Relaxed structures from a DFT study of Be on Ga's site at the perfect screw dislocation in GaP (F-43m)

They can include metastable forms and reference structures, such as a clean host or a free molecule. Learned potentials proposed many of the starting structures, and made any amorphous part.

The defect in the dipole's cell (BeGa287P288, charge -1), relaxed in r2SCAN:
576
Lattice="20.4179 -18.8984 1.9269 19.8643 18.8984 -1.9277 0 0 15.4207" pbc="T T T"
Ga 28.944 9.835 -0.927
P 13.305 8.99 -0.72
P 26.706 9.091 -0.704
Ga 13.304 6.632 -0.644
Ga 15.532 9.788 -0.579
P 15.531 12.146 -0.556
Ga 24.45 13.035 -0.569
P 17.796 5.889 -0.475
P 24.482 5.947 -0.514
Ga 20.018 6.697 -0.454
P 20.007 9.058 -0.505
Ga 22.231 9.865 -0.537
P 22.224 12.228 -0.488
Ga 17.75 12.956 -0.465
P 22.289 2.773 -0.276
Ga 17.827 3.531 -0.326
P 17.732 15.314 -0.329
Ga 19.941 16.136 -0.294
P 26.927 -0.313 0.046
Ga 15.796 0.367 -0.027
Ga 22.37 0.417 -0.007
Ga 39.187 0.384 -0.006
P 19.871 18.491 -0.036
P 13.644 -0.486 0.054
Ga 5.565 0.459 0.096
P 24.735 -3.494 0.382
Ga 13.579 -2.843 0.375
P 5.474 2.807 0.37
Ga 34.571 3.447 0.414
Ga 26.971 -2.669 0.473
P 32.348 2.616 0.583
Ga 7.699 3.558 0.61
Ga 11.35 -6.055 0.748
P 11.396 -3.736 0.667
P 7.699 5.929 0.712
P 29.224 -6.687 0.8
Ga 30.077 6.661 0.874
P 9.935 9.044 0.946
P 30.078 9.031 0.948
Ga 9.931 6.679 1.028
P 9.089 -6.701 1.078
Ga 31.47 -5.963 1.082
P 31.474 -3.62 1.097
P 27.845 5.917 1.189
Ga 12.173 9.803 1.162
P 12.239 2.681 1.3
Ga 27.849 3.549 1.257
P 14.437 5.861 1.328
Ga 25.589 9.884 1.253
P 25.59 12.251 1.314
Ga 16.663 6.659 1.428
Ga 23.363 6.726 1.417
P 16.655 9.019 1.369
P 23.358 9.089 1.377
Ga 18.879 9.825 1.422
Ga 14.398 12.938 1.354
P 4.556 -3.498 1.518
Ga 33.689 -2.818 1.458
Ga 6.768 -2.662 1.453
P 10.306 -0.552 1.508
Ga 14.454 3.498 1.478
P 21.141 5.918 1.484
P 18.869 12.184 1.461
Ga 21.089 12.995 1.462
P 18.953 2.739 1.638
P 25.624 2.802 1.563
Ga 21.168 3.557 1.629
P 21.059 15.353 1.608
P 33.658 -0.475 1.762
Ga 35.847 0.337 1.874
Ga 2.196 0.42 1.924
Ga 12.444 0.356 1.853
Ga 19.038 0.386 1.921
Ga 25.712 0.457 1.882
P 16.831 -0.436 1.963
P 23.507 -0.376 1.956
P 6.689 -0.323 2.004
P 19.228 -16.16 2.197
Ga 21.438 -15.338 2.215
P 21.357 -3.542 2.214
Ga 16.89 -2.794 2.199
P 14.676 -3.609 2.321
Ga 23.582 -2.731 2.257
P 35.732 2.685 2.284
Ga 4.359 3.588 2.31
P 21.414 -12.979 2.352
Ga 16.928 -12.259 2.397
Ga 23.635 -12.173 2.424
P 16.929 -9.892 2.449
Ga 19.154 -9.08 2.4
P 19.151 -6.716 2.354
Ga 14.682 -5.97 2.448
Ga 21.376 -5.904 2.359
P 14.702 -13.074 2.494
P 23.634 -9.81 2.454
P 25.863 -6.643 2.507
P 28.114 -3.489 2.507
Ga 10.198 -2.801 2.503
Ga 25.859 -9.001 2.579
P 30.541 -0.47 2.595
P 8.826 2.888 2.624
Ga 12.454 -9.122 2.657
P 12.46 -6.762 2.671
Ga 28.101 -5.855 2.669
Ga 31.211 3.472 2.656
P 31.206 5.849 2.738
Ga 8.746 0.566 2.898
Ga 28.949 9.843 2.924
Ga 30.36 -2.76 2.964
P 11.078 5.876 3.022
P 32.589 -6.74 3.059
Ga 7.964 -5.863 3.064
Ga 11.078 3.504 3.123
P 13.295 9.026 3.135
P 26.714 9.079 3.142
P 7.989 -3.486 3.221
P 28.955 2.841 3.225
Ga 13.305 6.66 3.213
Ga 26.72 6.709 3.151
P 24.486 5.944 3.338
P 20.005 9.05 3.349
Ga 15.527 9.806 3.277
Ga 22.229 9.858 3.316
P 15.517 12.165 3.3
Ga 24.448 13.026 3.278
P 34.802 -3.608 3.398
P 17.79 5.877 3.379
Ga 20.013 6.688 3.4
P 22.223 12.219 3.364
Ga 17.74 12.966 3.392
Ga 37.012 -2.797 3.534
Ga 3.407 -2.724 3.502
P 15.592 2.702 3.464
Ga 17.815 3.516 3.529
Ga 24.504 3.586 3.487
P 17.711 15.324 3.527
P 22.292 2.771 3.576
Ga 19.924 16.14 3.565
Ga 32.441 0.302 3.747
Ga 28.869 0.547 3.661
P 3.268 -0.377 3.832
P 36.961 -0.443 3.788
Ga 15.636 0.356 3.829
Ga 22.375 0.416 3.843
Ga 39.159 0.38 3.846
P 19.847 18.494 3.832
P 13.388 -0.46 3.926
P 20.174 -0.409 3.861
P 26.77 -0.368 3.938
Ga 5.448 0.429 3.917
P 22.563 -16.123 4.121
P 18.016 -3.584 4.137
Ga 20.231 -2.765 4.113
Ga 18.079 -15.388 4.156
P 24.711 -3.509 4.245
Ga 13.528 -2.811 4.228
P 5.487 2.8 4.227
P 18.062 -13.024 4.302
Ga 20.283 -12.211 4.287
P 20.279 -9.848 4.33
P 22.5 -6.678 4.312
Ga 18.031 -5.945 4.276
Ga 34.563 3.454 4.277
P 24.759 -12.951 4.358
Ga 15.808 -9.119 4.393
Ga 22.505 -9.04 4.366
P 15.81 -6.756 4.36
Ga 24.728 -5.87 4.399
Ga 26.95 -2.724 4.354
Ga 13.579 -12.288 4.468
Ga 26.983 -12.158 4.528
P 13.585 -9.925 4.536
P 26.986 -9.8 4.531
P 11.281 -3.513 4.501
P 32.349 2.631 4.466
Ga 7.69 3.678 4.505
Ga 11.3 -5.91 4.594
P 7.684 6.009 4.58
Ga 29.221 -9.036 4.745
P 29.222 -6.675 4.658
Ga 30.071 6.665 4.733
P 30.077 9.035 4.799
P 9.938 9.064 4.8
P 9.081 -6.682 4.935
Ga 31.459 -5.923 4.943
Ga 9.937 6.699 4.88
P 31.452 -3.58 4.964
Ga 12.166 9.839 5.024
P 27.832 5.943 5.067
Ga 25.583 9.879 5.095
P 12.228 2.632 5.183
Ga 27.824 3.584 5.224
P 14.432 5.843 5.177
P 16.654 9.016 5.217
P 23.356 9.083 5.229
P 25.578 12.24 5.165
Ga 14.389 12.956 5.216
Ga 33.667 -2.811 5.319
Ga 6.787 -2.698 5.28
Ga 14.448 3.473 5.339
P 21.14 5.914 5.336
Ga 16.66 6.652 5.281
Ga 23.362 6.721 5.271
Ga 18.88 9.824 5.273
P 18.873 12.186 5.308
Ga 21.095 12.998 5.312
P 4.563 -3.513 5.365
P 25.604 2.8 5.431
Ga 8.72 0.524 5.516
P 18.952 2.737 5.487
Ga 21.167 3.554 5.482
P 21.069 15.358 5.453
P 33.622 -0.471 5.64
Ga 35.813 0.338 5.736
Ga 19.031 0.382 5.737
P 6.581 -0.372 5.792
P 16.831 -0.444 5.754
P 23.455 -0.377 5.822
Ga 2.188 0.42 5.809
Ga 25.65 0.457 5.806
Ga 12.358 0.319 5.921
P 19.218 -16.164 6.049
Ga 16.883 -2.799 6.037
Ga 21.431 -15.346 6.066
P 14.67 -3.615 6.143
P 21.347 -3.547 6.077
Ga 23.568 -2.73 6.122
P 35.731 2.687 6.139
Ga 4.354 3.586 6.149
P 21.414 -12.985 6.204
P 19.148 -6.718 6.215
Ga 21.371 -5.907 6.219
Ga 16.925 -12.258 6.254
Ga 23.636 -12.174 6.279
P 16.928 -9.891 6.309
P 23.633 -9.814 6.308
Ga 19.152 -9.081 6.259
Ga 14.681 -5.976 6.288
P 14.702 -13.069 6.357
Ga 25.863 -9.015 6.432
P 25.861 -6.653 6.364
P 28.107 -3.491 6.377
P 8.822 2.765 6.412
Ga 12.451 -9.121 6.479
P 12.453 -6.758 6.466
Ga 28.095 -5.854 6.529
Ga 31.152 3.48 6.534
Ga 10.2 -2.895 6.57
P 30.356 -0.371 6.616
P 31.198 5.86 6.599
Ga 30.338 -2.678 6.825
Ga 28.944 9.837 6.78
P 32.571 -6.692 6.932
Ga 7.946 -5.878 6.928
P 10.295 -0.569 6.912
Ga 11.04 3.505 6.95
P 11.065 5.872 6.869
Ga 26.696 6.756 7.003
P 13.301 9.006 6.968
P 26.701 9.107 6.996
P 7.951 -3.514 7.105
P 28.936 2.759 7.117
Ga 13.302 6.643 7.055
Ga 15.529 9.798 7.125
P 15.524 12.158 7.143
Ga 24.453 13.032 7.134
P 17.799 5.885 7.232
P 24.478 5.946 7.196
P 20.01 9.055 7.202
Ga 22.235 9.864 7.17
P 22.227 12.226 7.218
Ga 17.746 12.962 7.24
P 34.781 -3.588 7.266
Ga 3.42 -2.716 7.348
P 15.62 2.706 7.322
Ga 20.021 6.694 7.254
Ga 36.996 -2.791 7.397
P 22.278 2.773 7.436
Ga 17.83 3.527 7.383
Ga 24.495 3.586 7.358
P 17.724 15.321 7.37
Ga 19.935 16.137 7.41
Ga 32.373 0.305 7.587
P 3.347 -0.367 7.69
P 20.113 -0.407 7.72
P 36.914 -0.437 7.659
Ga 15.802 0.364 7.679
Ga 22.316 0.416 7.7
Ga 39.12 0.38 7.707
P 19.853 18.492 7.658
P 13.649 -0.487 7.762
P 26.719 -0.364 7.772
Ga 5.564 0.459 7.806
P 22.556 -16.122 7.978
Ga 18.077 -15.388 8.01
P 17.994 -3.579 7.991
Ga 20.21 -2.763 7.967
Ga 20.284 -12.214 8.14
Ga 18.019 -5.941 8.131
P 24.699 -3.52 8.105
Ga 13.581 -2.844 8.084
Ga 28.878 0.492 8.135
P 5.474 2.806 8.08
Ga 34.568 3.467 8.123
P 18.063 -13.026 8.155
P 24.76 -12.951 8.216
P 20.28 -9.852 8.184
Ga 15.799 -9.11 8.249
Ga 22.505 -9.044 8.221
P 15.796 -6.746 8.216
P 22.498 -6.684 8.168
Ga 26.92 -2.693 8.194
Ga 13.568 -12.267 8.322
Ga 24.724 -5.877 8.254
P 32.355 2.644 8.307
Ga 7.699 3.557 8.319
Ga 26.98 -12.143 8.412
P 13.568 -9.893 8.39
P 26.986 -9.787 8.401
P 11.398 -3.735 8.375
P 7.7 5.928 8.421
P 29.224 -6.664 8.518
Ga 11.351 -6.054 8.456
Ga 29.227 -9.032 8.607
Ga 30.075 6.685 8.589
Ga 9.932 6.676 8.736
P 9.938 9.041 8.653
P 30.081 9.051 8.661
P 9.09 -6.699 8.786
Ga 31.441 -5.863 8.827
P 31.415 -3.478 8.884
P 27.818 6.02 8.909
Ga 12.178 9.796 8.857
P 12.241 2.679 9.008
Ga 27.831 3.688 9.004
P 14.44 5.858 9.026
Ga 25.586 9.893 8.961
P 25.59 12.258 9.022
Ga 16.665 6.658 9.133
Ga 23.363 6.73 9.128
P 16.657 9.018 9.069
P 23.358 9.092 9.086
Ga 18.881 9.824 9.126
Ga 14.403 12.938 9.061
P 4.559 -3.501 9.222
Ga 33.656 -2.794 9.202
Ga 6.771 -2.664 9.159
P 10.31 -0.553 9.217
Ga 14.457 3.496 9.182
P 21.141 5.918 9.195
P 18.873 12.184 9.161
Ga 21.093 12.994 9.166
P 25.628 2.801 9.28
Ga 21.165 3.557 9.345
P 21.063 15.352 9.308
P 18.951 2.74 9.351
P 33.541 -0.445 9.52
Ga 2.184 0.418 9.625
Ga 12.449 0.355 9.562
Ga 19.032 0.387 9.64
Ga 25.586 0.427 9.63
Ga 35.77 0.356 9.616
P 16.827 -0.435 9.677
P 23.404 -0.38 9.672
P 6.693 -0.325 9.71
P 19.214 -16.162 9.905
Ga 21.429 -15.343 9.923
P 21.335 -3.55 9.927
Ga 16.89 -2.793 9.911
P 14.676 -3.606 10.032
Ga 23.55 -2.73 9.971
P 35.729 2.705 9.996
Ga 4.356 3.584 10.018
P 21.41 -12.982 10.06
Ga 16.93 -12.254 10.105
Ga 23.633 -12.175 10.134
Ga 19.153 -9.081 10.11
P 19.145 -6.719 10.065
Ga 21.367 -5.908 10.07
P 14.706 -13.058 10.203
P 16.929 -9.889 10.158
P 23.634 -9.811 10.164
P 25.865 -6.639 10.223
Ga 14.684 -5.966 10.159
P 28.124 -3.472 10.238
Ga 10.201 -2.801 10.213
Ga 25.86 -9 10.292
P 8.826 2.885 10.333
Ga 12.457 -9.112 10.367
P 12.462 -6.754 10.381
Ga 28.105 -5.847 10.39
Ga 31.219 3.51 10.35
P 31.219 5.879 10.45
Ga 8.749 0.564 10.606
Ga 28.855 0.605 10.641
Ga 28.951 9.856 10.638
P 32.598 -6.747 10.75
P 11.079 5.87 10.73
Ga 7.966 -5.861 10.773
Ga 11.079 3.499 10.831
P 13.305 9.004 10.828
P 7.99 -3.484 10.93
Ga 30.357 -2.783 10.89
P 28.965 2.929 10.896
Ga 13.311 6.644 10.913
Ga 26.702 6.76 10.876
P 26.707 9.116 10.864
Ga 15.532 9.795 10.98
Ga 22.229 9.86 11.027
P 15.531 12.153 10.998
Ga 24.449 13.026 10.991
P 34.816 -3.604 11.104
P 17.789 5.878 11.089
P 24.483 5.953 11.052
Ga 20.013 6.69 11.111
P 20.005 9.051 11.058
P 22.222 12.221 11.074
Ga 17.751 12.961 11.095
Ga 37.025 -2.792 11.241
Ga 3.411 -2.727 11.206
P 15.591 2.704 11.175
Ga 17.814 3.517 11.241
Ga 24.507 3.59 11.189
P 17.731 15.32 11.226
P 22.292 2.777 11.293
Ga 19.941 16.14 11.269
P 3.27 -0.38 11.529
P 36.963 -0.435 11.487
Ga 15.637 0.358 11.545
Ga 39.165 0.383 11.545
P 19.87 18.495 11.524
P 13.39 -0.458 11.639
P 20.162 -0.405 11.591
P 26.822 -0.309 11.554
Ga 32.605 0.348 11.588
Ga 5.449 0.426 11.62
Ga 22.358 0.423 11.583
P 22.559 -16.126 11.828
Ga 20.227 -2.761 11.829
Ga 18.082 -15.384 11.866
P 18.013 -3.581 11.851
Ga 13.53 -2.809 11.94
P 30.466 -0.55 11.915
P 5.486 2.796 11.935
P 18.063 -13.02 12.012
Ga 20.285 -12.21 11.997
P 20.28 -9.846 12.039
P 22.5 -6.674 12.021
Ga 18.033 -5.941 11.988
P 24.702 -3.498 11.951
Ga 26.921 -2.659 12.026
Ga 34.598 3.488 11.99
P 24.756 -12.955 12.067
Ga 15.814 -9.11 12.104
Ga 22.506 -9.037 12.076
P 15.813 -6.749 12.072
Ga 24.727 -5.861 12.107
Ga 13.589 -12.268 12.176
Ga 26.981 -12.166 12.238
P 13.592 -9.909 12.246
P 26.983 -9.809 12.242
P 11.283 -3.509 12.213
P 32.387 2.673 12.163
Ga 7.688 3.671 12.214
Ga 11.302 -5.905 12.306
P 7.682 6 12.289
P 29.23 -6.699 12.37
Ga 30.078 6.678 12.441
Ga 29.221 -9.057 12.456
P 9.941 9.044 12.511
P 30.081 9.044 12.512
P 9.082 -6.672 12.648
Ga 9.935 6.684 12.59
Ga 31.493 -6.043 12.676
P 31.538 -3.725 12.729
Ga 12.187 9.769 12.735
P 27.834 5.971 12.769
Ga 25.58 9.885 12.823
P 12.226 2.632 12.895
Ga 27.84 3.619 12.876
P 14.431 5.842 12.889
P 16.654 9.014 12.928
P 23.353 9.088 12.944
P 25.575 12.246 12.885
Ga 14.415 12.919 12.923
Ga 6.787 -2.699 12.99
Ga 16.658 6.651 12.992
Ga 23.361 6.726 12.983
Ga 18.879 9.824 12.984
P 18.874 12.185 13.019
Ga 21.096 12.998 13.023
P 4.563 -3.513 13.075
Ga 33.722 -2.841 13.05
P 25.627 2.813 13.129
Ga 14.447 3.473 13.051
P 21.139 5.919 13.051
Ga 8.718 0.522 13.226
P 18.952 2.741 13.202
Ga 21.167 3.559 13.195
P 21.072 15.359 13.165
P 33.763 -0.493 13.406
P 6.578 -0.372 13.5
P 16.831 -0.439 13.474
P 23.517 -0.361 13.531
Ga 2.205 0.42 13.509
Ga 19.032 0.386 13.465
Ga 35.918 0.351 13.48
Ga 25.739 0.462 13.48
Ga 12.355 0.319 13.632
P 19.222 -16.161 13.758
Ga 21.434 -15.346 13.776
P 21.357 -3.536 13.788
Ga 16.884 -2.794 13.752
Ga 23.578 -2.714 13.833
P 21.413 -12.984 13.915
P 19.154 -6.71 13.926
Ga 21.378 -5.897 13.929
P 14.671 -3.612 13.857
P 35.753 2.695 13.852
Ga 4.356 3.584 13.859
Ga 16.939 -12.244 13.966
Ga 23.635 -12.177 13.99
P 16.935 -9.88 14.02
P 23.63 -9.816 14.018
Ga 19.159 -9.073 13.969
Ga 14.683 -5.972 14
P 14.716 -13.045 14.069
Ga 25.858 -9.024 14.141
P 25.854 -6.664 14.068
P 28.088 -3.523 14.056
P 8.82 2.762 14.123
Ga 12.455 -9.114 14.191
P 12.455 -6.753 14.178
Ga 28.088 -5.882 14.232
P 30.388 -0.552 14.184
Ga 31.184 3.47 14.21
Ga 10.198 -2.895 14.282
P 31.203 5.85 14.302
Ga 30.342 -2.888 14.533
P 32.616 -6.788 14.641
Ga 7.944 -5.875 14.643
P 10.292 -0.57 14.624
P 11.064 5.868 14.583
P 28.963 2.704 14.715
Ga 11.038 3.502 14.662
Ga 26.71 6.733 14.726
P 7.949 -3.512 14.818
Be 28.746 0.599 14.88
P 34.834 -3.627 14.976
P 15.616 2.71 15.037
Ga 24.502 3.587 15.044
Ga 37.037 -2.803 15.104
Ga 3.422 -2.716 15.061
Ga 32.454 0.286 15.281
P 3.349 -0.366 15.4
P 20.151 -0.4 15.435
P 37.012 -0.449 15.37
P 22.56 -16.122 15.687
Ga 18.096 -15.379 15.724
P 18.002 -3.574 15.703
Ga 20.221 -2.758 15.68
Ga 18.024 -5.937 15.843
P 18.071 -13.018 15.868
P 24.759 -12.954 15.925
Ga 20.291 -12.207 15.852
P 20.286 -9.844 15.894
Ga 22.511 -9.034 15.932
P 15.799 -6.744 15.928
P 22.51 -6.671 15.876
Ga 13.573 -12.268 16.036
Ga 15.802 -9.109 15.961
Ga 24.74 -5.859 15.959
Ga 26.978 -12.149 16.122
P 13.57 -9.894 16.102
P 26.982 -9.796 16.109
Ga 29.223 -9.048 16.314
